Relaxed point defects in PtTa2O7 (C2/c)

Each is one defect in a periodic cell, named by the atoms that it adds and removes. Nearby atoms may have rearranged, and its site needn't be the most stable one. Unless it was free, the lattice is the bulk crystal's, which may come from another functional.

One O vacancy (O55Pt8Ta16), relaxed in r2SCAN:
79
Lattice="8.506 2.4077 5.6217 8.9048 2.4077 -5.4032 8.3067 12.0387 11.1341" pbc="T T T"
O 8.73 2.797 -4.003
Ta 10.387 3.478 -3.606
O 10.128 4.509 -2.095
O 12.395 5.193 -0.916
Ta 10.503 5.993 -0.846
O 6.166 2.076 0.017
Pt 4.345 1.233 0.112
O 14.844 4.488 0.113
O 10.028 5.102 0.693
Ta 6.939 3.606 1.02
Ta 15.53 6.054 1.125
O 13.683 6.833 1.218
O 8.659 2.887 1.486
Ta 10.368 3.621 1.95
O 12.285 4.404 1.878
O 7.271 5.096 2.282
O 15.996 7.511 2.37
O 6.064 2.71 2.746
Pt 4.253 3.574 2.757
O 14.747 5.149 2.896
Pt 12.941 6.015 2.946
O 14.764 9.967 2.9
O 11.124 6.881 2.991
O 9.911 4.525 3.483
Ta 6.817 6.03 3.789
O 4.929 5.296 3.909
Ta 15.561 8.437 3.901
O 13.621 7.628 3.968
O 8.551 6.724 4.314
O 17.278 9.144 4.341
O 12.181 10.043 4.634
O 12.192 5.23 4.651
Ta 10.275 6.024 4.718
O 7.198 4.515 5.031
O 15.913 6.935 5.126
O 15.889 11.759 5.127
O 5.963 6.911 5.554
O 14.671 9.291 5.638
O 11.037 7.569 5.706
Pt 12.855 8.425 5.671
O 19.752 9.963 5.814
O 9.795 9.918 6.226
O 9.993 5.053 6.294
O 18.517 12.333 6.325
Ta 15.452 10.831 6.647
O 13.525 6.807 6.692
O 13.519 11.615 6.707
O 8.454 7.69 7.012
O 17.16 10.097 7.116
O 12.082 9.216 7.377
Ta 10.173 8.413 7.471
O 20.779 11.646 7.516
Ta 18.88 10.827 7.559
O 15.795 12.324 7.884
O 10.946 6.879 8.441
O 14.577 9.969 8.385
Pt 12.767 10.833 8.418
O 10.955 11.715 8.481
Pt 21.464 13.251 8.555
O 19.669 14.157 8.573
O 9.732 9.345 8.992
O 18.426 11.76 9.069
O 13.451 12.409 9.416
Ta 15.332 13.24 9.408
O 22.116 14.878 9.57
O 17.067 13.97 9.843
O 12.01 10.067 10.153
Ta 10.085 10.844 10.211
Ta 18.77 13.236 10.34
O 15.709 11.757 10.657
Pt 12.651 8.466 11.201
O 10.837 12.374 11.303
O 19.546 14.77 11.344
Pt 21.354 15.64 11.292
Ta 15.251 10.847 12.18
O 13.337 11.665 12.28
O 15.635 12.329 13.42
Ta 15.164 13.265 14.92
O 16.877 13.991 15.387
